Relaxed point defects in YRuO3 (Pnma)

Each is one defect in a periodic cell, named by the atoms that it adds and removes. Nearby atoms may have rearranged, and its site needn't be the most stable one. Unless it was free, the lattice is the bulk crystal's, which may come from another functional.

One interstitial Be atom (BeO48Ru16Y16), relaxed in r2SCAN with the lattice free:
81
Lattice="0.0065 0.0011 -10.3358 -5.9126 -7.5085 -5.1639 -11.8317 0.0117 -20.6651" pbc="T T T"
Ru -17.728 -7.486 -31.028
Y -14.256 -5.659 -30.792
O -15.907 -7.058 -30.09
O -12.926 -4.184 -29.309
Ru -14.856 -7.486 -28.405
Y -12.287 -1.91 -28.277
O -15.19 -5.608 -27.736
O -10.712 -0.454 -27.515
O -13.686 -3.31 -26.763
O -12.183 -5.623 -26.52
Ru -11.82 -3.756 -25.852
Ru -11.831 -7.49 -25.839
Y -14.305 -5.613 -25.673
O -11.486 -1.861 -25.184
O -15.922 -7.029 -24.919
O -12.946 -7.059 -24.165
O -12.837 -4.19 -24.137
O -8.576 -1.856 -23.93
Y -11.33 -5.685 -23.368
Ru -14.631 -3.921 -23.174
Y -12.364 -1.912 -23.125
O -15.136 -5.736 -22.494
O -10.792 -0.428 -22.387
O -10.711 -3.283 -22.328
O -7.768 -3.262 -21.617
O -13.595 -3.299 -21.522
O -7.831 -0.366 -21.53
O -12.163 -5.643 -21.316
Y -9.393 -1.859 -20.83
Ru -11.805 -3.768 -20.651
Y -8.371 -5.623 -20.529
O -11.486 -1.864 -20.007
O -9.95 -7.074 -19.795
O -9.944 -4.191 -19.776
O -6.998 -4.18 -19.063
O -12.965 -7.083 -18.91
O -8.503 -1.889 -18.788
Y -11.343 -5.638 -18.269
Ru -8.844 -3.763 -18.117
Ru -8.879 -0.023 -18.073
Y -6.399 -1.844 -17.929
O -9.209 -5.637 -17.443
O -4.786 -0.403 -17.253
O -10.699 -3.332 -17.191
O -7.758 -3.328 -16.427
O -7.742 -0.481 -16.399
O -6.321 -5.639 -16.259
Y -9.357 -1.887 -15.689
Ru -5.94 -3.806 -15.52
Ru -5.881 -0.022 -15.454
Y -8.407 -5.624 -15.361
O -9.973 -7.084 -14.639
O -9.996 -4.198 -14.599
O -5.427 -1.985 -14.63
O -4.066 -4.136 -14.547
O -7.008 -7.077 -13.877
O -7.048 -4.244 -13.866
Be -4.349 -2.729 -13.687
O -2.851 -1.971 -13.674
Y -5.419 -5.677 -13.112
Ru -8.843 -7.489 -12.983
Ru -2.974 0.004 -12.955
Ru -8.886 -3.749 -12.945
Y -6.572 -1.698 -12.648
O -9.188 -5.625 -12.278
O -4.749 -3.245 -12.152
O -4.812 -0.414 -12.021
O -1.849 -0.481 -11.308
O -6.249 -5.607 -11.045
Y -3.41 -1.891 -10.516
Ru -5.927 -3.717 -10.389
O -5.561 -1.862 -9.698
O -4.067 -4.182 -9.465
O -7.052 -7.083 -8.715
O -2.589 -1.881 -8.446
Y -5.455 -5.642 -7.972
Ru -2.967 -3.762 -7.769
O -4.815 -3.289 -6.84
O -1.782 -0.425 -6.167
Y -3.43 -1.768 -5.59
Ru -0.025 -0.003 -0.051
